Relaxed structures: amorphous Bi44Hf28Te28 oxide

A learned potential made each cell by melting and quenching, and DFT then relaxed it at 0 K.

A cell of the glass, with its volume free (Bi16Hf10O64Te10), relaxed in r2SCAN+rVV10:
100
Lattice="11.8882 0 0 0 11.8882 0 0 0 11.8882" pbc="T T T"
O 8.37 3.415 0.234
Bi 3.508 8.007 0.169
O 6.404 9.566 0.249
Bi 0.126 5.986 0.315
O 7.404 0.495 0.69
O 0.691 1.292 0.69
O 5.288 6.755 0.669
O 2.925 3.425 1.037
O 2.02 6.887 1.191
O 2.982 10.226 1.17
Bi 5.137 1.762 1.357
Bi 8.833 1.834 1.563
O 9.596 9.079 1.764
O 3.068 0.926 1.861
O 0.14 3.836 1.901
Bi 11.635 9.732 1.918
O 7.562 7.385 2.159
Bi 6.99 10.374 2.224
Hf 1.484 2.375 2.25
O 5.364 11.78 2.255
O 10.557 11.598 2.356
O 10.766 6.551 2.463
O 7.478 2.975 2.728
Hf 3.603 10.981 2.943
Te 6.674 5.854 2.953
O 5.036 9.554 3.222
Bi 10.96 4.75 3.507
Bi 9.323 7.869 3.488
O 2.15 9.592 3.484
O 0.607 1.173 3.714
O 5.176 2.17 3.67
O 7.627 0.294 3.864
Bi 2.637 6.83 3.874
O 2.565 2.79 3.978
O 8.238 5.738 4.024
O 5.656 6.878 4.147
O 0.999 5.263 4.187
Hf 10.778 0.168 4.322
O 11.641 10.058 4.334
Te 6.911 2.413 4.472
O 7.491 9.296 4.593
O 3.162 0.058 4.837
O 9.843 1.944 4.799
O 6.048 4.215 4.826
O 0.942 7.674 5.041
Hf 4.116 3.391 5.114
Hf 5.449 8.722 5.053
Te 1.414 9.493 5.22
O 3.314 5.287 5.36
O 3.515 8.347 5.362
Hf 1.628 1.469 5.546
Hf 7.658 11.108 5.487
O 5.636 10.681 5.827
O 9.609 11.049 5.775
O 0.27 3.011 5.954
O 0.063 0.264 6.084
Hf 1.44 4.668 6.106
O 10.847 5.213 6.108
O 5.119 1.893 6.219
Hf 10.115 3.08 6.421
O 2.692 3.066 6.528
Bi 7.37 5.657 6.482
Hf 4.291 0.027 6.633
O 8.241 3.714 6.69
O 6.116 8.042 6.929
O 7.623 0.653 7.006
O 2.38 0.583 7.335
O 8.928 6.493 7.745
O 3.584 10.218 7.677
Bi 10.729 11.543 7.74
Te 10.788 6.112 7.812
O 10.426 1.804 7.881
O 1.098 5.482 7.854
O 0.678 10.151 7.998
Te 6.635 1.817 8.12
O 5.925 5.639 8.263
Te 5.029 7.299 8.294
O 5.327 0.456 8.446
O 10.54 4.357 8.512
Te 2.205 10.948 8.744
Bi 0.36 2.73 9.199
Te 1.699 7.578 9.187
O 0.145 0.564 9.672
O 7.525 1.365 9.746
O 5.814 8.098 9.789
O 2.364 9.237 9.98
O 3.014 6.658 10.194
O 2.502 2.29 10.342
O 0.271 7.306 10.348
Te 9.156 3.96 10.456
O 10.662 2.79 10.725
Bi 6.445 11.512 10.668
O 1.163 4.466 10.92
Te 2.959 3.926 11.104
O 9.9 5.512 11.12
O 4.726 0.535 11.415
Bi 10.973 0.386 11.539
Bi 6.99 7.589 11.67
O 0.235 10.567 11.826
Bi 2.427 11.846 11.768

A cell of the glass, with its volume free (Bi16Hf10O64Te10), relaxed in r2SCAN+rVV10:
100
Lattice="11.6222 0 0 0 11.6222 0 0 0 11.6222" pbc="T T T"
O 5.719 4.556 0.009
O 5.854 11.222 0.153
Hf 1.809 11.501 0.236
Bi 1.972 7.821 0.403
O 7.608 2.428 0.543
Te 0.904 3.752 0.509
O 1.623 5.504 0.489
O 7.559 6.649 0.456
O 4.079 7.109 0.6
O 0.736 9.875 0.576
O 8.27 9.329 0.692
Hf 10.38 9.323 0.667
Hf 5.963 7.859 0.779
O 0.276 1.212 0.862
O 2.465 3.153 1.409
Te 6.927 4.783 1.465
O 2.675 0.486 1.981
Bi 7.432 10.875 2.007
O 10.105 11.061 2.007
O 5.868 6.218 2.24
O 6.005 9.211 2.229
Te 10.738 1.343 2.35
O 5.63 3.574 2.372
Bi 3.694 5.386 2.502
O 10.866 8.408 2.568
O 0.244 2.996 2.818
Hf 2.073 2.016 3.167
O 1.774 6.74 3.187
Bi 11.182 6.449 3.277
O 5.862 0.182 3.466
Te 7.808 7.837 3.453
O 0.311 0.6 3.641
Te 4.198 10.92 3.583
O 8.244 9.632 3.831
O 3.428 3.527 3.856
Bi 11.05 10.053 4.154
O 3.546 0.95 4.324
Bi 5.444 2.788 4.418
O 4.127 6.319 4.414
O 9.164 6.968 4.426
O 1.544 9.82 4.426
O 6.425 4.813 4.871
O 6.516 7.763 4.886
Bi 2.179 7.805 5.063
O 0.012 7.37 5.158
O 1.619 2.409 5.35
O 4.414 10.288 5.397
Te 5.611 6.249 5.727
Te 2.419 4.017 5.941
O 4.219 3.434 6.325
Bi 6.634 10.545 6.295
Bi 2.252 11.531 6.263
O 10.477 9.709 6.418
O 11.239 4.709 6.566
Te 10.801 2.852 6.696
Bi 9.96 7.666 6.71
O 6.022 0.936 6.943
O 8.921 2.943 7.054
O 7.233 6.355 7.114
O 2.181 6.534 7.199
O 0.454 0.649 7.387
O 1.871 9.819 7.62
O 6.522 3.361 7.731
O 6.007 9.087 7.701
O 2.032 3.644 7.762
O 8.174 11.233 7.847
O 3.125 1.114 7.944
Hf 4.803 2.291 8.006
Hf 7.985 4.723 8.124
O 11.481 7.723 8.173
Hf 7.694 1.542 8.322
Bi 3.149 8.068 8.314
Bi 11.493 10.306 8.397
O 11.196 2.789 8.536
Bi 0.478 5.703 8.546
O 9.746 5.582 8.826
Hf 6.531 7.523 8.843
Hf 1.417 1.852 8.894
O 4.744 6.453 8.903
O 8.41 8.107 9.395
O 5.995 1.273 9.491
O 8.195 3.229 9.573
O 7.266 5.762 9.643
O 4.356 3.246 9.713
O 1.052 0.263 10.016
O 8.721 0.932 10.024
O 2.078 7.261 9.963
Bi 8.132 10.307 10.023
O 1.593 3.205 10.448
Te 4.633 10.664 10.443
Bi 3.902 5.254 10.454
O 5.805 8.6 10.533
O 10.171 10.162 10.473
Hf 9.072 6.42 10.633
O 3.588 0.631 10.864
Te 9.15 2.65 11.087
Bi 5.344 2.11 11.429
O 9.305 4.596 11.534
O 3.241 9.818 11.462
O 10.531 7.443 11.566

A cell of the glass, with its volume free (Bi16Hf10O64Te10), relaxed in r2SCAN+rVV10:
100
Lattice="11.6931 0 0 0 11.6931 0 0 0 11.6931" pbc="T T T"
Bi 2.395 5.143 0.022
Hf 8.308 6.376 0.083
Te 4.219 0.434 0.381
O 0.285 4.728 0.534
O 3.976 7.381 0.839
O 9.694 7.509 0.856
O 1.248 7.088 1.112
O 9.201 4.94 1.291
Bi 6.451 9.963 1.41
Te 2.682 8.552 1.505
O 6.912 6.267 1.669
Te 5.556 4.968 1.75
O 9.094 1.942 1.933
O 4.113 2.227 1.939
O 8.55 10.373 1.87
O 4.019 9.975 2.101
O 6.738 3.549 2.167
Bi 10.158 9.043 2.222
Bi 11.424 5.878 2.256
O 6.411 0.509 2.507
Hf 8.752 3.663 2.813
O 10.904 11.46 3.1
O 10.749 3.884 3.294
Bi 8.763 0.334 3.428
Te 5.146 1.62 3.387
O 1.539 5.074 3.367
O 2.952 8.048 3.376
O 6.163 9.086 3.402
O 5.067 5.361 3.491
O 9.001 8.144 3.785
O 4.014 0.239 3.988
Te 0.829 10.959 4.02
Bi 0.825 3.253 4.196
Hf 4.293 9.653 4.157
Bi 6.795 7.24 4.382
O 8.094 4.955 4.495
O 8.353 2.439 4.56
O 0.091 9.293 4.609
Bi 3.156 6.286 4.718
O 2.543 9.971 5.292
O 4.736 7.944 5.413
O 0.538 0.302 5.542
O 8.821 10.784 5.532
Te 7.504 3.711 5.785
Bi 9.448 8.829 5.845
O 5.199 10.474 5.817
O 0.346 4.107 6.034
O 1.622 7.121 6.048
O 7.304 8.351 6.248
Bi 3.591 0.186 6.575
O 6.307 5.53 6.56
Hf 1.171 9.051 6.554
O 10.213 1.562 6.891
O 3.486 5.058 6.866
O 8.901 3.914 7.042
Bi 8.085 0.564 7.108
O 11.109 9.842 7.063
Hf 5.651 9.021 7.204
O 5.363 1.212 7.297
Hf 10.958 3.288 7.48
Hf 11.464 0.075 7.606
O 0.884 1.887 7.816
O 1.705 10.646 7.751
Te 5.003 5.354 7.91
Bi 1.362 5.889 7.933
O 10.668 5.548 8.109
O 6.851 10.693 8.139
O 4.641 7.198 8.163
O 4.22 10.273 8.216
O 0.893 7.957 8.333
O 9.549 11.39 8.442
Te 8.909 5.956 8.667
O 3.268 0.945 8.941
O 6.688 8.398 9.005
Hf 5.513 0.387 9.076
O 7.263 1.519 9.168
O 11.5 3.405 9.435
Hf 2.648 10.733 9.577
O 0.548 0.036 9.718
Hf 1.648 2.109 9.723
Bi 8.54 9.943 9.778
O 9.283 7.342 9.895
O 2.637 3.728 10.1
O 1.871 6.377 10.119
O 8.832 4.871 10.238
Te 5.631 7.79 10.436
O 6.413 6.078 10.545
Bi 0.325 7.944 10.5
O 4.517 10.762 10.647
O 1.902 9.321 10.755
O 5.247 1.577 10.935
O 9.835 0.931 10.953
O 10.555 9.977 11.025
O 7.235 11.214 11.065
O 2.51 0.559 11.315
Bi 7.651 1.573 11.256
Bi 10.534 3.328 11.357
O 0.512 1.981 11.504
Te 11.384 11.691 11.487
O 7.109 8.309 11.628

A cell of the glass, with its volume free (Bi16Hf10O64Te10), relaxed in r2SCAN+rVV10:
100
Lattice="11.6425 0 0 0 11.6425 0 0 0 11.6425" pbc="T T T"
Te 9.04 3.376 0.042
Hf 4.202 3.245 0.085
O 1.119 7.432 0.245
O 0.206 10.869 0.242
O 6.386 11.161 0.191
O 2.312 2.386 0.414
Te 1.107 3.791 0.93
Te 6.045 6.753 0.878
O 2.765 4.82 1.048
O 9.784 4.673 1.275
Bi 10.719 7.066 1.303
O 6.23 8.572 1.348
Hf 10.408 10.814 1.624
Hf 2.605 6.827 1.741
O 8.397 9.893 1.858
O 4.971 3.299 1.997
O 7.207 5.913 2.111
Te 2.176 10.807 2.102
Bi 6.501 1.709 2.239
O 4.627 6.447 2.226
O 2.476 8.944 2.195
O 10.993 8.958 2.185
O 9.803 0.988 2.313
O 0.721 5.957 2.261
O 1.058 3.191 2.704
O 8.004 3.131 3.029
O 0.527 11.126 3.022
Hf 8.785 5.083 3.152
O 9.877 6.79 3.265
Bi 3.222 2.315 3.466
Te 7.581 9.503 3.511
O 6.508 10.996 3.637
O 3.021 11.304 3.72
Hf 9.628 2.081 3.925
O 2.451 6.845 3.872
Bi 5.445 4.973 4.006
O 5.396 1.933 4.215
O 10.291 4.017 4.201
O 9.2 10.263 4.254
Bi 0.86 5.023 4.438
O 3.443 4.181 4.539
Bi 10.875 8.512 4.561
O 7.912 5.645 4.824
Te 3.325 8.246 4.804
O 4.896 6.774 5.013
O 10.899 1.023 5.111
O 8.246 1.207 5.153
O 1.621 9.084 5.185
O 2.084 1.992 5.291
Bi 1.235 11.549 5.347
O 11.573 6.668 5.643
Bi 6.206 0.617 5.725
O 9.13 8 6.111
Hf 9.558 11.378 6.072
Bi 9.291 5.851 6.408
O 11.095 10.156 6.415
O 6.131 4.909 6.562
O 3.183 7.605 6.641
O 7.855 10.547 6.752
Bi 3.151 3.016 6.921
O 1.442 4.554 6.897
Hf 5.075 6.521 7.028
O 6.067 8.393 6.99
O 5.817 2.031 7.334
O 8.518 3.379 7.397
Bi 0.929 7.98 7.461
O 3.015 0.537 7.648
Hf 7.991 8.785 7.648
O 9.665 0.699 7.866
O 3.905 5.2 8.043
O 8.111 6.676 8.224
Bi 6.535 3.739 8.282
O 11.595 6.288 8.414
O 1.636 2.582 8.52
Te 9.599 2.412 8.642
Te 0.629 4.414 8.621
Bi 4.85 9.296 8.603
O 9.446 9.048 9.042
O 5.103 7.23 9.063
O 2.517 7.843 9.241
Te 2.604 0.86 9.453
O 6.778 9.569 9.502
O 8.179 1.987 9.78
O 0.377 8.969 9.752
O 3.95 2.164 9.859
O 1.865 4.979 9.936
Hf 3.625 6.043 9.858
Bi 9.433 6.825 9.905
Bi 10.745 10.697 9.873
Bi 5.992 0.642 10.109
O 3.973 11.193 10.078
O 8.906 4.59 10.22
O 4.847 4.818 10.797
Te 1.984 8.76 10.856
O 10.634 2.599 11.133
O 8.003 7.546 11.347
O 9.317 10.51 11.43
O 5.886 2.147 11.611
O 3.544 7.399 11.552
Hf 7.5 9.564 11.558

A cell of the glass, with its volume free (Bi16Hf10O64Te10), relaxed in r2SCAN+rVV10:
100
Lattice="11.8482 0 0 0 11.8482 0 0 0 11.8482" pbc="T T T"
Hf 3.051 2.84 0.614
O 8.932 8.614 0.665
O 1.344 11.255 0.702
Te 8.344 5.196 0.788
O 11.079 5.613 0.796
O 6.808 4.072 0.902
Te 9.97 10.156 0.897
Te 6.745 8.428 1.015
O 1.592 4.21 1.097
O 8.658 1.144 1.547
O 4.787 8.405 1.629
O 11.607 9.069 1.566
O 6.956 6.757 1.791
O 4.174 3.855 1.932
O 2.639 1.3 2.208
O 1.479 7.282 2.226
Hf 0.468 5.391 2.284
Bi 3.462 6.32 2.376
Te 9.766 2.223 2.673
O 6.946 9.389 2.657
Te 1.59 11.552 2.694
O 5.851 1.625 2.896
Bi 6.065 3.687 2.932
O 11.691 0.336 2.969
O 8.546 3.543 3.202
O 10.931 6.602 3.316
O 10.042 9.487 3.441
O 4.237 10.902 3.439
Hf 11.817 8.383 3.487
Hf 5.043 9.177 3.527
O 11.492 4.025 3.565
Hf 4.193 1.067 3.782
O 2.202 5.381 3.875
O 3.9 7.584 4.119
O 9.416 1.082 4.16
Hf 10.476 11.205 4.537
O 3.886 2.878 4.63
O 0.365 10.106 4.646
O 2.146 0.527 4.653
Bi 8.46 8.41 4.772
Bi 1.66 3.453 4.923
Bi 10.335 5.294 4.929
O 1.2 7.894 5.331
O 6.136 9.22 5.254
O 10.529 7.755 5.482
Bi 6.973 11.647 5.473
O 8.888 10.313 5.592
O 4.981 0.779 5.651
Bi 3.059 6.65 5.947
O 0.251 4.99 6.112
O 11.223 0.002 6.307
O 6.167 3.415 6.306
O 5.356 6.487 6.298
Bi 7.122 5.265 6.364
Hf 1.438 0.221 6.501
O 0.799 2.159 6.648
Hf 4.48 2.515 6.603
Te 11.832 8.722 6.582
O 2.894 3.857 6.803
O 7.933 7.669 6.848
O 8.119 0.776 7.074
O 3.588 8.488 7.085
Bi 5.935 8.407 7.296
O 9.725 5.551 7.419
O 1.649 10.181 7.403
O 6.369 10.794 7.395
O 3.034 1.012 7.528
Bi 10.545 1.762 7.603
O 0.341 7.412 7.875
Hf 11.623 5.465 8.077
O 7.126 5.241 8.493
Bi 1.865 2.786 8.567
Te 2.993 9.632 8.638
Te 7.924 11.424 8.551
O 4.826 2.688 8.723
O 11.578 3.511 8.699
O 0.348 0.8 8.763
O 1.694 5.325 9.144
Bi 8.731 6.618 9.08
O 9.349 0.844 9.298
O 4.551 6.091 9.475
O 2.492 8.101 9.624
O 6.714 0.526 9.663
Bi 4.578 0.849 9.817
O 10.632 5.779 9.888
Bi 5.716 4.254 10.122
O 1.842 10.602 10.066
Te 2.899 6.062 10.38
Hf 0.539 0.309 10.717
O 3.504 4.273 10.926
O 7.69 5.937 11.025
O 1.805 1.777 11.085
O 11.184 10.15 11.139
Bi 11.301 4.137 11.169
Te 8.808 1.187 11.373
O 8.647 11.128 11.422
O 10.735 1.234 11.53
O 4.7 2.02 11.521
O 9.253 3.703 11.674
Bi 1.214 9.185 11.774

A cell of the glass, with its volume free (Bi16Hf10O64Te10), relaxed in r2SCAN+rVV10:
100
Lattice="11.5103 0 0 0 11.5103 0 0 0 11.5103" pbc="T T T"
Te 0.565 3.156 0.045
O 2.132 2.068 0.067
Hf 8.017 2.71 0.07
O 6.47 1.541 0.286
O 10.366 5.071 0.343
O 11.117 0.233 0.618
O 6.853 4.566 0.642
O 8.713 10.165 0.64
O 5.188 8.58 0.942
O 3.855 0.441 1.002
O 4.319 3.364 1.019
O 1.05 6.834 1.019
Bi 8.276 8.122 0.965
O 1.493 3.959 1.636
Hf 5.036 5.186 1.646
O 10.261 7.618 1.598
O 2.64 8.981 1.653
Bi 5.936 11.222 1.733
O 9.078 3.172 1.763
Hf 0.615 8.691 1.815
Te 9.368 5.077 2.031
O 3.381 6.287 2.036
Te 10.213 0.215 2.292
Bi 3.461 2.121 2.517
Hf 1.439 5.64 2.633
O 5.846 6.666 2.816
Hf 4.321 8.177 2.808
O 10.963 10.064 2.845
O 0.129 1.203 3.034
O 5.418 1.365 3.027
O 10.907 5.115 3.119
O 7.706 11.132 3.329
O 4.65 4.089 3.471
O 5.112 9.918 3.493
O 1.046 7.585 3.622
O 8.11 7.982 3.563
O 8.018 4.652 3.759
Bi 7.313 2.572 4.24
O 2.149 4.863 4.399
Bi 10.141 8.11 4.524
O 9.433 1.894 4.577
O 3.747 7.491 4.64
O 2.539 10.036 4.551
Bi 7.127 6.371 4.657
Te 11.235 2.299 4.8
Te 7.313 10.121 4.838
Te 3.836 4.504 5.159
Te 3.884 11.155 5.226
Hf 2.055 8.236 5.355
O 9.205 10.01 5.418
O 3.511 2.746 5.61
O 0.102 0.729 5.775
O 7.046 0.208 5.925
O 6.451 3.608 5.903
O 9.129 6.699 5.877
O 0.229 9.2 5.919
O 4.823 10.005 6.414
Te 11.478 5.15 6.519
O 10.833 3.164 6.61
O 1.042 6.901 6.658
O 2.89 0.129 6.792
Hf 10.707 10.769 6.77
O 7.068 8.274 7.104
O 1.508 4.442 7.418
Te 5.288 7.692 7.379
O 2.569 8.859 7.379
Bi 5.479 2.693 7.619
O 9.491 0.335 7.93
O 10.092 8.693 7.941
Bi 1.664 1.93 8.043
Hf 0.656 8.46 8.048
O 10.53 5.526 8.091
Bi 8.81 7.037 8.066
Bi 7.221 11.271 8.063
O 7.354 1.867 8.191
O 5.627 6.055 8.302
O 0.441 10.463 8.341
Hf 3.663 10.465 8.353
O 5.176 0.364 8.515
Bi 9.536 2.489 8.675
O 4.993 8.792 8.869
O 3.155 3.205 9.017
Bi 2.549 5.253 9.126
O 2.631 0.501 9.4
O 0.911 7.184 9.546
O 0.197 2.291 9.62
O 5.65 3.775 9.701
O 8.221 3.973 10.035
Te 6.584 5.314 10.289
O 3.305 9.869 10.321
O 9.127 1.385 10.59
O 1.083 4.752 10.586
O 9.332 7.578 10.551
Bi 10.091 10.616 10.551
Bi 4.443 2.054 10.768
Hf 11.145 6.813 11.087
O 4.892 5.882 11.193
Bi 3.568 7.977 11.268
O 0.144 9.106 11.395
Bi 2.051 11.28 11.386
